Relaxed structures: Al0.125Ga0.875As0.625Sb0.375/In0.5625Ga0.4375As0.8125Sb0.1875 on In0.5625Ga0.4375As0.8125Sb0.1875(001)

Each layer is strained to the substrate's lattice, and an alloy is one quasirandom cell.

Bulk Al0.125Ga0.875As0.625Sb0.375, strained in its (001) plane (2 Al, 10 As, 14 Ga and 6 Sb atoms), relaxed in r2SCAN+rVV10:
32
Lattice="8.457 0 0 0 8.457 0 0 0 11.3674" pbc="T T T"
Ga 8.438 0.103 0.787
Ga 8.436 4.129 0.79
Ga 4.24 0.006 0.887
Ga 4.242 4.224 0.888
As 2.079 0.029 2.183
As 6.372 0.03 2.179
As 2.08 4.203 2.186
As 6.372 4.202 2.187
Ga 6.354 2.109 3.548
Ga 2.006 6.348 3.511
Ga 6.441 6.351 3.462
Ga 2.104 2.112 3.589
As 4.264 2.112 4.911
As 8.424 2.112 4.923
Sb 4.256 6.347 4.93
As 8.418 6.345 4.924
Ga 8.369 0.007 6.271
Al 8.354 4.222 6.261
Ga 4.328 0.113 6.361
Al 4.344 4.102 6.368
Sb 2.091 0.037 7.765
As 6.379 0.033 7.756
Sb 2.087 4.19 7.757
As 6.384 4.193 7.762
Ga 6.353 6.345 9.085
Ga 6.445 2.11 9.19
Ga 2.12 6.339 9.232
Ga 1.995 2.117 9.348
Sb 4.25 2.114 10.708
As 8.418 2.115 10.718
Sb 4.265 6.344 10.708
Sb 8.432 6.345 10.703

Bulk In0.5625Ga0.4375As0.8125Sb0.1875, strained in its (001) plane (13 As, 7 Ga, 9 In and 3 Sb atoms), relaxed in r2SCAN+rVV10:
32
Lattice="8.457 0 0 0 8.457 0 0 0 11.9554" pbc="T T T"
In 0.04 0.023 0.588
In 4.199 0.032 0.622
Ga 4.253 4.192 0.697
In 8.442 4.206 0.706
As 2.212 4.243 2.07
As 6.263 4.152 2.194
As 2.101 8.422 2.202
Sb 6.368 0.084 2.348
In 2.044 2.168 3.638
In 2.128 6.261 3.736
Ga 6.415 2.272 3.76
In 6.326 6.201 3.858
As 8.391 2.272 5.227
Sb 4.292 2.225 5.255
As 0.037 6.218 5.349
As 4.186 6.197 5.379
In 0.037 0.05 6.696
Ga 8.451 4.209 6.789
In 4.156 8.392 6.779
Ga 4.234 4.26 6.88
As 2.099 4.144 8.153
As 6.356 4.242 8.245
As 2.09 0.103 8.342
Sb 6.337 8.44 8.431
Ga 2.129 2.194 9.664
Ga 6.331 2.256 9.748
In 2.123 6.283 9.697
Ga 6.342 6.195 9.783
As 0.027 2.17 11.017
As 4.21 2.251 11.1
As 8.377 6.292 11.124
As 4.317 6.206 11.209

A superlattice of the two layers (2 Al, 36 As, 31 Ga, 15 In and 12 Sb atoms), relaxed in r2SCAN:
96
Lattice="8.457 0 0 0 8.457 0 0 0 34.9856" pbc="T T T"
Ga 8.444 0.041 0.72
Ga 0.016 4.207 0.774
Ga 4.2 4.308 0.904
Ga 4.228 8.387 0.865
As 6.375 4.238 2.142
As 6.38 8.455 2.128
As 2.067 0.016 2.155
As 2.07 4.227 2.211
Ga 6.359 2.113 3.476
Ga 1.994 6.362 3.518
Ga 6.448 6.353 3.455
Ga 2.095 2.109 3.555
As 4.272 2.113 4.865
As 8.414 2.113 4.884
Sb 4.256 6.354 4.917
As 8.413 6.351 4.924
Ga 8.367 0.018 6.248
Al 8.353 4.217 6.236
Ga 4.335 0.125 6.332
Al 4.347 4.098 6.336
Sb 2.093 0.044 7.737
As 6.381 0.039 7.727
Sb 2.087 4.183 7.732
As 6.386 4.19 7.734
Ga 6.358 6.35 9.049
Ga 6.448 2.106 9.161
Ga 2.12 6.342 9.204
Ga 1.99 2.114 9.329
Sb 4.258 2.108 10.671
As 8.41 2.103 10.701
Sb 4.276 6.348 10.67
Sb 8.427 6.352 10.68
Ga 8.428 4.127 12.122
Ga 4.255 0.007 12.222
Ga 8.436 0.099 12.165
Ga 4.265 4.221 12.205
As 2.113 0.028 13.529
As 2.095 4.201 13.464
As 6.373 4.197 13.542
As 6.354 0.033 13.565
Ga 2.045 6.312 14.808
Ga 6.43 6.337 14.836
Ga 2.131 2.149 14.891
Ga 6.332 2.124 14.946
As 0.022 2.112 16.209
As 0.014 6.329 16.189
As 4.214 2.204 16.306
Sb 4.237 6.262 16.307
In 0.069 8.44 17.738
In 8.439 4.224 17.758
In 4.159 0.102 17.876
Ga 4.255 4.128 17.858
As 2.182 4.223 19.197
As 6.29 4.152 19.316
As 2.067 8.427 19.423
Sb 6.393 0.071 19.501
In 2.015 2.185 20.819
Ga 6.447 2.273 20.898
In 2.123 6.233 20.891
In 6.326 6.188 21.008
Sb 4.305 2.228 22.383
As 8.382 2.273 22.412
As 0.033 6.208 22.507
As 4.186 6.189 22.526
In 0.03 0.04 23.862
In 4.158 8.394 23.921
Ga 8.445 4.212 23.957
Ga 4.235 4.253 24.026
As 2.101 4.144 25.303
As 6.349 4.242 25.398
As 2.094 0.101 25.496
Sb 6.328 8.436 25.597
Ga 2.128 2.199 26.818
Ga 6.328 2.264 26.904
Ga 6.336 6.182 26.944
In 2.123 6.278 26.855
As 0.025 2.188 28.173
As 4.206 2.266 28.255
As 8.374 6.27 28.284
As 4.314 6.19 28.368
In 0.025 0.024 29.665
In 4.203 0.033 29.695
Ga 4.244 4.19 29.84
In 8.447 4.201 29.859
As 2.216 4.248 31.246
As 2.101 8.42 31.243
As 6.255 4.14 31.349
Sb 6.358 0.094 31.421
In 2.054 2.108 32.739
Ga 6.398 2.236 32.898
In 2.13 6.332 32.851
In 6.323 6.236 32.955
As 8.405 2.157 34.328
Sb 4.268 2.134 34.411
As 0.028 6.323 34.443
As 4.196 6.335 34.495
